Relaxed crystal structures

Nd2Co2SiC (Immm), relaxed in PBE:
{"group": "Immm", "cell": {"a": 3.934, "b": 6.042, "c": 8.991}, "sites": [["Nd", "4i", 0, 0, 0.3083], ["Co", "4g", 0, 0.2069, 0], ["Si", "2b", 0, 0.5, 0.5], ["C", "2d", 0.5, 0, 0.5]]}

NdFe2SiC (Cmcm), relaxed in PBE:
{"group": "Cmcm", "cell": {"a": 3.9, "b": 10.509, "c": 6.821}, "sites": [["Nd", "4c", 0, 0.5528, 0.25], ["Fe", "8f", 0, 0.8345, 0.0641], ["Si", "4c", 0, 0.2718, 0.25], ["C", "4a", 0, 0, 0]]}

NdFe2SiC (Cmcm), no spin, relaxed in PBE:
{"group": "Cmcm", "cell": {"a": 3.895, "b": 10.531, "c": 6.774}, "sites": [["Nd", "4c", 0, 0.5545, 0.25], ["Fe", "8f", 0, 0.8357, 0.065], ["Si", "4c", 0, 0.2725, 0.25], ["C", "4a", 0, 0, 0]]}

Nd2MgSiO6 (P21/c), relaxed in PBE:
{"group": "P2_1/n", "cell": {"a": 5.406, "b": 5.388, "c": 7.63, "beta": 90.39}, "sites": [["Nd", "4e", 0.993, 0.0252, 0.2505], ["Mg", "2c", 0, 0.5, 0], ["Si", "2b", 0.5, 0, 0], ["O", "4e", 0.0674, 0.4902, 0.2668], ["O", "4e", 0.7101, 0.2584, 0.0372], ["O", "4e", 0.2456, 0.2125, 0.9644]]}

Nd2MgSiO6 (Fm-3m), no spin, relaxed in PBE:
{"group": "Fm-3m", "cell": {"a": 7.579}, "sites": [["Nd", "8c", 0.25, 0.25, 0.25], ["Si", "4a", 0, 0, 0], ["Mg", "4b", 0.5, 0.5, 0.5], ["O", "24e", 0.2359, 0, 0]]}

NdRu2SiC (Cmcm), relaxed in PBE:
{"group": "Cmcm", "cell": {"a": 3.931, "b": 11.105, "c": 7.219}, "sites": [["Nd", "4c", 0, 0.5504, 0.25], ["Ru", "8f", 0, 0.8353, 0.0586], ["Si", "4c", 0, 0.2715, 0.25], ["C", "4a", 0, 0, 0]]}

NdMn2SiC (Cmcm), relaxed in PBE:
{"group": "Cmcm", "cell": {"a": 3.848, "b": 10.665, "c": 7.074}, "sites": [["Nd", "4c", 0, 0.5465, 0.25], ["Mn", "8f", 0, 0.8322, 0.0631], ["Si", "4c", 0, 0.2672, 0.25], ["C", "4a", 0, 0, 0]]}

NdMo2SiC (Cmcm), relaxed in PBE:
{"group": "Cmcm", "cell": {"a": 3.866, "b": 11.296, "c": 7.749}, "sites": [["Nd", "4c", 0, 0.5361, 0.25], ["Mo", "8f", 0, 0.8274, 0.0601], ["Si", "4c", 0, 0.2578, 0.25], ["C", "4a", 0, 0, 0]]}

NdMo2Si2C (P4/mmm), no spin, relaxed in PBE:
{"group": "P4/mmm", "cell": {"a": 4.226, "c": 5.421}, "sites": [["Nd", "1a", 0, 0, 0], ["Mo", "2e", 0, 0.5, 0.5], ["Si", "2h", 0.5, 0.5, 0.2222], ["C", "1b", 0, 0, 0.5]]}

NdIrSi3 (I4mm), relaxed in PBE:
{"group": "I4mm", "cell": {"a": 4.262, "c": 9.852}, "sites": [["Nd", "2a", 0, 0, 0], ["Ir", "2a", 0, 0, 0.6552], ["Si", "2a", 0, 0, 0.4146], ["Si", "4b", 0, 0.5, 0.2643]]}

NdMo2SiN (Cmcm), relaxed in PBE:
{"group": "Cmcm", "cell": {"a": 3.717, "b": 11.353, "c": 7.782}, "sites": [["Nd", "4c", 0, 0.5382, 0.25], ["Mo", "8f", 0, 0.83, 0.0559], ["Si", "4c", 0, 0.2574, 0.25], ["N", "4a", 0, 0, 0]]}
